Relaxed point defects in Cu7Ag (Pmmm)

Each is one defect in a periodic cell, named by the atoms that it adds and removes. Nearby atoms may have rearranged, and its site needn't be the most stable one. Unless it was free, the lattice is the bulk crystal's, which may come from another functional.

One interstitial H atom (Ag4Cu28H), relaxed in r2SCAN with the lattice free:
33
Lattice="5.2446 0 10.5968 0 -3.5401 10.5968 0 0 -21.1935" pbc="T T T"
Cu 0.002 -0.044 -18.666
Ag 0.002 -0.023 -15.877
Cu 1.31 -1.769 -11.854
Cu 1.333 -1.769 -9.359
H 0.002 -1.769 -8.035
Cu 1.341 -1.769 -6.794
Cu 3.925 -1.769 -6.832
Ag 2.625 -3.54 -5.292
Cu 1.31 -1.769 -3.768
Cu 3.929 -1.769 -3.744
Cu 0.002 -3.537 -2.528
Cu 2.625 -3.54 -2.523
Cu 0.002 -0.002 -2.528
Cu 1.317 -1.769 -1.27
Cu 3.939 -1.769 -1.257
Cu 0.002 -3.527 -0.017
Cu 2.625 -3.54 0
Cu 0.002 -0.012 -0.017
Cu 3.916 -1.769 1.238
Cu 1.319 -1.769 1.251
Cu 0.002 -3.495 2.528
Cu 2.625 -3.54 2.525
Cu 1.324 -1.769 3.765
Cu 3.909 -1.769 3.802
Ag 0.002 -3.516 5.317
Ag 2.625 -3.54 5.304
Cu 3.939 -1.769 6.828
Cu 1.32 -1.769 6.853
Cu 2.625 -3.54 8.073
Cu 3.932 -1.769 9.326
Cu 2.625 -3.54 10.596
Cu 3.93 -1.769 11.848
Cu 2.625 -3.54 13.121

One interstitial C atom (Ag8CCu56), relaxed in r2SCAN with the lattice free:
65
Lattice="-5.2734 -7.0513 0 5.2734 0 -10.6401 21.0937 0 -21.2802" pbc="T T T"
C 21.096 -5.289 -29.357
Cu 19.679 -5.288 -28.065
Cu 22.427 -1.74 -28.145
Ag 21.096 -3.493 -26.583
Ag 21.096 -0.008 -26.596
Cu 17.145 -5.288 -25.068
Cu 19.781 -1.765 -25.039
Cu 13.185 -7.05 -23.823
Cu 15.823 -7.043 -23.833
Cu 15.823 -3.534 -23.833
Cu 18.46 -3.527 -23.823
Cu 14.501 -5.288 -22.569
Cu 17.144 -5.288 -22.569
Cu 17.141 -1.763 -22.556
Cu 19.778 -1.763 -22.556
Cu 15.823 -3.508 -21.317
Cu 18.469 -3.524 -21.304
Cu 18.45 -0.002 -21.304
Cu 21.096 -0.018 -21.317
Cu 14.436 -5.288 -20.069
Cu 11.851 -5.288 -20.025
Cu 14.493 -1.744 -20.045
Cu 17.152 -1.744 -20.045
Cu 13.157 -3.506 -18.753
Cu 15.823 -3.392 -18.757
Cu 15.823 -0.009 -18.754
Cu 18.431 -0.02 -18.753
Cu 9.249 -5.288 -17.501
Cu 11.85 -5.288 -17.501
Cu 11.88 -1.786 -17.505
Cu 14.492 -1.74 -17.505
Ag 10.549 -3.518 -15.956
Ag 7.919 -3.501 -15.941
Ag 13.179 -3.501 -15.941
Ag 10.549 -0.033 -15.943
Ag 13.193 -0.024 -15.941
Cu 6.597 -5.288 -14.427
Cu 9.227 -5.288 -14.428
Cu 9.234 -1.761 -14.399
Cu 11.864 -1.761 -14.399
Cu 2.64 -7.05 -13.183
Cu 5.276 -7.038 -13.175
Cu 5.276 -3.539 -13.175
Cu 7.912 -3.527 -13.183
Cu 3.953 -5.288 -11.911
Cu 6.599 -5.288 -11.911
Cu 6.594 -1.763 -11.916
Cu 9.231 -1.763 -11.916
Cu 5.276 -7.05 -10.658
Cu 5.276 -3.527 -10.658
Cu 7.903 -3.524 -10.664
Cu 7.922 -0.002 -10.664
Cu 1.389 -5.288 -9.429
Cu 3.974 -5.288 -9.385
Cu 3.946 -1.782 -9.405
Cu 6.606 -1.782 -9.405
Cu 2.668 -3.506 -8.113
Cu 5.276 -3.516 -8.114
Cu 5.276 -0.134 -8.117
Cu 7.941 -0.02 -8.113
Cu 3.945 -1.786 -6.864
Cu 1.419 -5.288 -6.784
Ag 2.632 -0.024 -5.301
Cu -1.318 -5.288 -3.787
Cu 1.317 -1.765 -3.759

One interstitial B atom (Ag8BCu56), relaxed in r2SCAN with the lattice free:
65
Lattice="-5.2588 -7.106 0 5.2587 -0.0001 -10.5989 21.035 -0.0001 -21.1978" pbc="T T T"
Cu 22.341 -1.777 -28.07
Cu 19.718 -5.325 -28.043
Ag 21.037 -3.528 -26.52
Ag 23.658 -0.029 -26.544
Cu 17.071 -5.325 -24.982
Cu 19.704 -1.744 -24.985
Cu 15.779 -3.531 -23.736
Cu 18.392 -3.536 -23.739
Cu 18.424 -0.008 -23.739
Cu 21.037 -0.013 -23.736
Cu 14.494 -5.325 -22.47
Cu 17.064 -5.325 -22.47
Cu 17.109 -1.791 -22.448
Cu 19.707 -1.753 -22.448
Cu 13.169 -3.536 -21.187
Cu 15.779 -3.545 -21.201
Cu 18.388 -3.536 -21.187
Cu 18.428 -0.008 -21.187
Cu 14.46 -5.325 -19.954
Cu 11.844 -5.325 -19.92
Cu 14.472 -1.762 -19.946
Cu 17.086 -1.762 -19.946
Cu 10.52 -7.088 -18.673
Cu 13.152 -7.102 -18.682
Cu 15.779 -3.564 -18.69
Cu 13.152 -3.548 -18.682
Cu 11.824 -1.768 -17.471
Cu 14.475 -1.776 -17.471
Cu 9.201 -5.325 -17.432
Cu 11.838 -5.325 -17.432
Ag 10.52 -3.542 -15.917
Ag 13.141 -3.515 -15.945
Ag 13.158 -0.029 -15.945
Ag 15.779 -0.002 -15.917
Cu 6.694 -5.325 -14.484
Cu 9.228 -5.325 -14.383
Cu 9.187 -1.8 -14.386
Cu 11.853 -1.8 -14.386
B 5.261 -5.325 -13.144
Cu 7.907 -3.536 -13.14
Cu 10.52 -0.157 -13.14
Cu 7.874 -0.008 -13.14
Cu 3.828 -5.325 -11.8
Cu 6.694 -5.325 -11.8
Cu 6.592 -1.753 -11.849
Cu 9.189 -1.791 -11.849
Cu 5.261 -7.095 -10.602
Cu 5.261 -3.555 -10.602
Cu 7.871 -0.008 -10.588
Cu 1.321 -5.325 -9.355
Cu 3.938 -5.325 -9.321
Cu 3.954 -1.782 -9.347
Cu 6.568 -1.782 -9.347
Cu 0.002 -7.086 -8.091
Cu 2.629 -7.102 -8.083
Cu 5.261 -3.562 -8.075
Cu 2.629 -3.547 -8.083
Cu 3.957 -1.767 -6.872
Cu 1.321 -5.325 -6.845
Ag 2.64 -3.514 -5.346
Ag 5.261 -0.016 -5.323
Cu -1.43 -5.325 -3.885
Cu 1.335 -1.744 -3.787
Cu 0.002 -3.387 -2.541
Cu -5.256 -7.105 -0.003

One interstitial He atom (Ag8Cu56He), relaxed in r2SCAN with the lattice free:
65
Lattice="-5.235 -7.0785 0 5.235 0 -10.7273 20.9401 0 -21.4545" pbc="T T T"
Cu 19.563 -5.322 -28.556
Cu 22.298 -1.736 -28.486
Ag 18.355 -7.035 -26.844
Ag 18.355 -3.609 -26.844
Ag 20.944 -3.132 -26.844
Ag 20.944 -0.04 -26.844
Cu 17.002 -5.322 -25.269
Cu 19.588 -1.737 -25.202
Cu 15.707 -3.565 -24.015
Cu 18.327 -3.553 -23.992
Cu 18.323 -0.013 -23.994
Cu 20.942 -0.002 -24.015
Cu 14.402 -5.322 -22.75
Cu 17.013 -5.322 -22.749
Cu 17.015 -1.786 -22.73
Cu 19.635 -1.781 -22.73
Cu 15.708 -3.547 -21.483
Cu 18.325 -0.01 -21.481
Cu 14.413 -5.322 -20.255
Cu 11.778 -5.322 -20.212
Cu 14.4 -1.781 -20.231
Cu 17.015 -1.78 -20.231
Cu 13.092 -3.553 -18.968
Cu 18.327 -0.013 -18.968
Cu 15.708 -3.543 -18.931
Cu 15.707 -0.002 -18.946
Cu 11.828 -1.83 -17.759
Cu 14.353 -1.737 -17.758
Cu 9.178 -5.322 -17.69
Cu 11.767 -5.322 -17.692
Ag 7.827 -7.039 -16.117
Ag 10.473 -3.527 -16.117
Ag 10.474 -0.434 -16.117
Cu 9.178 -5.322 -14.543
Cu 9.118 -1.829 -14.475
Cu 11.828 -1.83 -14.474
Cu 6.617 -5.322 -14.41
Cu 7.853 -3.553 -13.266
Cu 5.238 -3.543 -13.303
Cu 7.857 -0.013 -13.265
Cu 10.473 -0.023 -13.303
Cu 3.943 -5.322 -11.979
Cu 6.532 -5.322 -11.982
Cu 6.545 -1.78 -12.003
Cu 9.165 -1.786 -12.003
Cu 7.855 -3.556 -10.754
Cu 5.238 -3.547 -10.75
Cu 7.855 -0.01 -10.752
Cu 10.473 -0.019 -10.75
Cu 1.297 -5.322 -9.525
Cu 3.931 -5.322 -9.483
Cu 3.93 -1.786 -9.503
Cu 6.545 -1.786 -9.503
Cu 2.618 -3.553 -8.24
Cu 5.237 -3.565 -8.219
Cu 5.238 -0.023 -8.203
Cu 7.853 -0.013 -8.24
Cu 1.382 -5.322 -7.096
Cu 3.883 -1.829 -7.031
He -0.015 -5.322 -5.389
Ag 2.592 -3.606 -5.389
Cu -1.377 -5.322 -3.677
Cu 1.358 -1.736 -3.747
Cu -2.615 -3.556 -0.025
Cu 0.003 -0.019 -0.028

One interstitial S atom (Ag8Cu56S), relaxed in r2SCAN with the lattice free:
65
Lattice="-5.2333 -7.0458 0 5.2333 0 -10.9492 20.933 0.0001 -21.8984" pbc="T T T"
Cu 22.174 -1.656 -29.14
Cu 19.623 -5.284 -29.019
Ag 18.31 -7.004 -27.376
Ag 18.31 -3.565 -27.376
Cu 16.996 -5.284 -25.733
Cu 19.679 -1.867 -25.612
Cu 15.672 -7.024 -24.422
Cu 18.31 -3.565 -24.438
Cu 15.672 -3.544 -24.422
Cu 18.31 -0.056 -24.447
Cu 14.358 -5.284 -23.151
Cu 16.994 -5.284 -23.173
Cu 16.999 -1.771 -23.15
Cu 19.621 -1.772 -23.15
Cu 15.693 -7.038 -21.901
Cu 15.693 -3.531 -21.901
Cu 18.31 -3.52 -21.906
Cu 18.31 -0.003 -21.897
Cu 14.387 -1.772 -20.652
Cu 16.999 -1.751 -20.652
Cu 11.76 -5.284 -20.63
Cu 14.393 -5.284 -20.63
Cu 10.439 -7.024 -19.381
Cu 13.077 -7.003 -19.365
Cu 13.077 -3.565 -19.365
Cu 15.714 -3.544 -19.381
Cu 9.202 -5.284 -18.195
Cu 11.708 -1.867 -18.19
Cu 14.445 -1.867 -18.19
Cu 11.763 -5.284 -18.07
S 7.843 -5.284 -16.427
Ag 10.43 -3.502 -16.427
Ag 13.077 -0.683 -16.427
Ag 10.489 -0.021 -16.427
Ag 15.664 -0.021 -16.427
Cu 6.485 -5.284 -14.658
Cu 9.202 -5.284 -14.658
Cu 11.708 -1.867 -14.663
Cu 9.212 -1.656 -14.663
Cu 2.61 -7.003 -13.489
Cu 5.248 -7.024 -13.473
Cu 5.248 -3.544 -13.473
Cu 7.843 -3.466 -13.498
Cu 3.926 -5.284 -12.224
Cu 6.562 -5.284 -12.202
Cu 6.533 -1.751 -12.201
Cu 9.154 -1.751 -12.201
Cu 5.227 -7.038 -10.952
Cu 5.227 -3.531 -10.952
Cu 7.843 -0.003 -10.957
Cu 7.843 -3.52 -10.947
Cu 1.328 -5.284 -9.702
Cu 3.892 -5.284 -9.702
Cu 3.921 -1.751 -9.703
Cu 6.533 -1.772 -9.703
Cu 0.015 -7.024 -8.431
Cu 2.61 -3.466 -8.406
Cu 5.205 -3.544 -8.431
Cu 7.843 -0.057 -8.406
Cu 1.252 -5.284 -7.246
Cu 3.979 -1.656 -7.241
Ag 0.023 -3.502 -5.478
Ag 2.61 -2.84 -5.478
Cu -1.31 -5.284 -3.834
Cu 1.241 -1.656 -3.714

One interstitial F atom (Ag8Cu56F), relaxed in r2SCAN with the lattice free:
65
Lattice="-5.231 -7.0842 0 5.231 0 -10.7675 20.9239 0 -21.5349" pbc="T T T"
Cu 19.59 -5.327 -28.615
Cu 22.304 -1.713 -28.615
Ag 18.356 -3.564 -26.926
Ag 20.944 -3.016 -26.926
Ag 20.944 -0.022 -26.926
Cu 17.024 -5.327 -25.347
Cu 19.584 -1.713 -25.238
Cu 13.081 -7.078 -24.06
Cu 15.713 -7.063 -24.069
Cu 15.713 -3.591 -24.069
Cu 18.346 -3.576 -24.06
Cu 14.404 -5.327 -22.802
Cu 17.022 -5.327 -22.802
Cu 17.025 -1.796 -22.787
Cu 19.633 -1.774 -22.787
Cu 13.098 -3.566 -21.542
Cu 15.713 -3.553 -21.54
Cu 15.713 -0.016 -21.545
Cu 18.329 -0.003 -21.542
Cu 11.791 -5.327 -20.283
Cu 14.427 -5.327 -20.292
Cu 14.402 -1.774 -20.298
Cu 17.025 -1.774 -20.298
Cu 10.482 -7.063 -19.016
Cu 13.115 -7.078 -19.025
Cu 13.115 -3.576 -19.025
Cu 15.713 -3.524 -19
Cu 11.842 -1.857 -17.847
Cu 14.354 -1.713 -17.847
Cu 9.171 -5.327 -17.738
Cu 11.793 -5.327 -17.738
Ag 7.84 -3.564 -16.159
Ag 10.482 -3.548 -16.159
Ag 10.482 -0.553 -16.159
Ag 13.071 -0.005 -16.159
Cu 9.171 -5.327 -14.58
Cu 6.606 -5.327 -14.47
Cu 9.123 -1.857 -14.47
Cu 11.842 -1.857 -14.47
Cu 2.653 -7.078 -13.292
Cu 7.85 -3.576 -13.292
Cu 5.251 -3.524 -13.317
Cu 10.482 -0.046 -13.317
Cu 3.965 -5.327 -12.025
Cu 6.537 -5.327 -12.025
Cu 6.563 -1.774 -12.019
Cu 9.171 -1.796 -12.019
Cu 2.636 -3.566 -10.775
Cu 5.251 -3.553 -10.778
Cu 5.251 -0.016 -10.772
Cu 7.867 -0.003 -10.775
Cu 1.306 -5.327 -9.524
Cu 3.942 -5.327 -9.516
Cu 3.94 -1.796 -9.53
Cu 6.563 -1.796 -9.53
Cu 2.619 -7.078 -8.258
Cu 2.619 -3.576 -8.258
Cu 5.251 -3.591 -8.248
Cu 5.251 -0.046 -8.232
Cu 1.375 -5.327 -7.08
Cu 3.892 -1.856 -7.08
F 0.02 -5.327 -5.391
Ag 2.663 -0.005 -5.391
Cu -1.334 -5.327 -3.702
Cu 1.38 -1.713 -3.703

One interstitial N atom (Ag8Cu56N), relaxed in r2SCAN with the lattice free:
65
Lattice="-5.2961 -6.9977 0 5.2961 0 -10.6799 21.1846 0 -21.3599" pbc="T T T"
N 21.187 -5.248 -29.436
Cu 22.524 -1.725 -28.25
Cu 19.738 -5.248 -28.174
Ag 21.187 -3.47 -26.689
Ag 21.187 -0.004 -26.692
Cu 17.217 -5.248 -25.149
Cu 19.867 -1.751 -25.133
Cu 13.244 -6.996 -23.911
Cu 15.891 -6.993 -23.917
Cu 15.891 -3.504 -23.917
Cu 18.538 -3.501 -23.911
Cu 14.568 -5.248 -22.643
Cu 17.214 -5.248 -22.643
Cu 19.861 -1.754 -22.64
Cu 17.217 -1.745 -22.64
Cu 13.239 -6.995 -21.382
Cu 15.891 -3.475 -21.399
Cu 18.543 -3.502 -21.382
Cu 11.908 -5.248 -20.099
Cu 14.505 -5.248 -20.143
Cu 14.555 -1.727 -20.124
Cu 17.227 -1.727 -20.124
Cu 13.213 -3.476 -18.828
Cu 15.891 -3.348 -18.835
Cu 15.891 -0.009 -18.826
Cu 18.509 -0.023 -18.828
Cu 9.288 -5.248 -17.572
Cu 11.901 -5.248 -17.572
Cu 11.932 -1.774 -17.57
Cu 14.554 -1.725 -17.57
Ag 7.953 -3.475 -16
Ag 10.595 -3.495 -16.012
Ag 13.236 -3.475 -16
Ag 10.595 -0.029 -16.009
Ag 13.249 -0.023 -16
Cu 6.622 -5.248 -14.481
Cu 9.268 -5.248 -14.469
Cu 9.275 -1.748 -14.453
Cu 11.915 -1.748 -14.453
Cu 2.649 -6.996 -13.231
Cu 5.299 -6.987 -13.226
Cu 5.299 -3.51 -13.226
Cu 7.948 -3.501 -13.231
Cu 3.969 -5.248 -11.961
Cu 6.628 -5.248 -11.961
Cu 6.624 -1.754 -11.96
Cu 9.269 -1.745 -11.96
Cu 2.655 -6.995 -10.702
Cu 5.299 -6.99 -10.7
Cu 5.299 -3.507 -10.7
Cu 7.942 -3.501 -10.702
Cu 1.388 -5.248 -9.463
Cu 3.985 -5.248 -9.419
Cu 3.963 -1.772 -9.444
Cu 6.634 -1.772 -9.444
Cu 5.299 -0.151 -8.155
Cu 2.68 -3.476 -8.148
Cu 5.299 -3.489 -8.147
Cu 7.977 -0.023 -8.148
Cu 3.961 -1.774 -6.89
Cu 1.451 -5.248 -6.814
Ag 2.644 -0.023 -5.32
Cu -1.321 -5.248 -3.801
Cu 1.323 -1.751 -3.773
Cu 0.002 -0.024 -0.039

One interstitial O atom (Ag8Cu56O), relaxed in r2SCAN with the lattice free:
65
Lattice="-5.3031 -7.006 0 5.3031 0 -10.6774 21.2123 -0.0001 -21.3548" pbc="T T T"
Cu 22.527 -1.751 -28.289
Cu 19.887 -5.25 -28.237
Ag 21.215 -3.481 -26.707
Cu 17.204 -5.25 -25.166
Cu 19.872 -1.73 -25.156
Cu 15.912 -3.482 -23.903
Cu 18.531 -3.482 -23.902
Cu 18.595 -0.012 -23.902
Cu 21.215 -0.012 -23.903
Cu 14.599 -5.25 -22.636
Cu 17.225 -5.25 -22.636
Cu 17.254 -1.768 -22.601
Cu 19.872 -1.726 -22.601
Cu 15.912 -6.989 -21.352
Cu 15.912 -3.511 -21.352
Cu 13.265 -7.002 -21.349
Cu 13.265 -3.498 -21.349
Cu 18.558 -3.498 -21.349
Cu 15.912 -0.005 -21.338
Cu 11.932 -5.25 -20.088
Cu 14.583 -5.25 -20.085
Cu 14.588 -1.754 -20.093
Cu 17.236 -1.754 -20.093
Cu 10.609 -6.995 -18.819
Cu 13.258 -6.997 -18.824
Cu 13.258 -3.503 -18.824
Cu 15.912 -3.517 -18.822
Cu 9.284 -5.25 -17.582
Cu 11.933 -5.25 -17.582
Cu 14.6 -1.751 -17.611
Cu 11.92 -1.743 -17.611
Ag 13.25 -3.445 -16.071
Ag 13.27 -0.049 -16.071
Ag 10.609 -3.488 -16.038
Ag 15.912 -0.006 -16.038
Cu 6.848 -5.25 -14.608
Cu 9.316 -5.25 -14.489
Cu 9.266 -1.764 -14.479
Cu 11.951 -1.764 -14.479
O 5.305 -5.25 -13.393
Cu 7.989 -3.482 -13.225
Cu 5.305 -3.312 -13.195
Cu 10.609 -0.182 -13.195
Cu 7.925 -0.012 -13.225
Cu 3.888 -5.25 -11.894
Cu 6.723 -5.25 -11.894
Cu 9.266 -1.768 -11.924
Cu 6.648 -1.726 -11.924
Cu 2.649 -7.002 -10.672
Cu 5.305 -3.489 -10.66
Cu 1.331 -5.25 -9.408
Cu 3.982 -5.25 -9.411
Cu 3.981 -1.74 -9.416
Cu 6.629 -1.74 -9.416
Cu 0.002 -6.983 -8.145
Cu 2.657 -6.997 -8.147
Cu 2.657 -3.503 -8.147
Cu 5.305 -3.505 -8.141
Cu 1.33 -5.25 -6.882
Cu 3.994 -1.743 -6.934
Ag 2.664 -3.445 -5.393
Ag 2.644 -0.049 -5.393
Ag 5.305 -0.014 -5.352
Cu -1.54 -5.25 -3.931
Cu 1.345 -1.73 -3.801

One interstitial Co atom (Ag8CoCu56, net moment 1.9 μB), relaxed in r2SCAN with the lattice free:
65
Lattice="-5.5164 -6.3009 -0.3046 5.1898 -0.2177 -10.6534 21.836 -0.7592 -20.7713" pbc="T T T"
Cu 24.483 -0.896 -28.928
Cu 20.106 -5.269 -28.104
Cu 23.301 -2.794 -27.587
Ag 18.754 -7.132 -26.569
Ag 21.385 -1.33 -26.202
Cu 17.06 -5.433 -25.272
Cu 19.492 -5.078 -25.254
Cu 20.392 -2.871 -24.363
Cu 17.975 -3.209 -24.341
Cu 21.575 -0.869 -23.432
Cu 19.036 -1.081 -23.33
Cu 17.113 -5.093 -22.744
Cu 14.628 -5.382 -22.504
Cu 20.602 -2.631 -21.919
Cu 18.131 -2.954 -21.815
Cu 15.699 -3.302 -21.462
Cu 16.177 -6.902 -21.222
Cu 19.191 -0.884 -20.766
Cu 16.719 -1.192 -20.551
Cu 17.234 -4.849 -20.233
Cu 14.773 -5.14 -19.981
Cu 12.275 -5.386 -19.849
Cu 18.251 -2.746 -19.33
Cu 15.845 -3.072 -18.881
Cu 13.377 -3.374 -18.832
Cu 10.827 -3.614 -18.658
Cu 16.851 -0.85 -18.092
Cu 14.465 -1.188 -17.909
Cu 11.992 -1.61 -17.737
Cu 12.338 -5.101 -17.301
Cu 9.846 -5.337 -17.143
Ag 13.814 -3.05 -16.232
Ag 7.829 -6.763 -15.974
Ag 7.998 -3.833 -15.901
Ag 10.94 -3.154 -15.871
Cu 9.042 -1.777 -14.572
Cu 9.417 -5.367 -14.369
Cu 6.751 -5.51 -14.123
Co 4.392 -5.972 -13.929
Cu 10.405 -3.355 -13.286
Cu 7.925 -3.592 -13.159
Cu 5.363 -3.828 -13.017
Cu 11.411 -1.223 -12.446
Cu 8.968 -1.564 -12.118
Cu 6.47 -1.841 -11.976
Cu 6.932 -5.425 -11.686
Cu 4.472 -5.74 -11.488
Cu 2.012 -6.069 -11.282
Cu 8.027 -3.39 -10.668
Cu 5.524 -3.654 -10.517
Cu 3.041 -3.964 -10.33
Cu 9.091 -1.312 -9.663
Cu 6.603 -1.619 -9.521
Cu 4.093 -1.895 -9.342
Cu 4.599 -5.453 -9.015
Cu 2.144 -5.845 -8.812
Cu -0.352 -6.211 -8.588
Cu 3.117 -3.741 -7.884
Cu 0.719 -4.207 -7.642
Cu 4.078 -1.74 -6.847
Ag -0.149 -6.211 -5.796
Ag -0.014 -3.555 -5.221
Cu 1.264 -1.814 -3.806
Cu -3.259 -6.122 -3.077
Cu -2.284 -3.967 -2.103
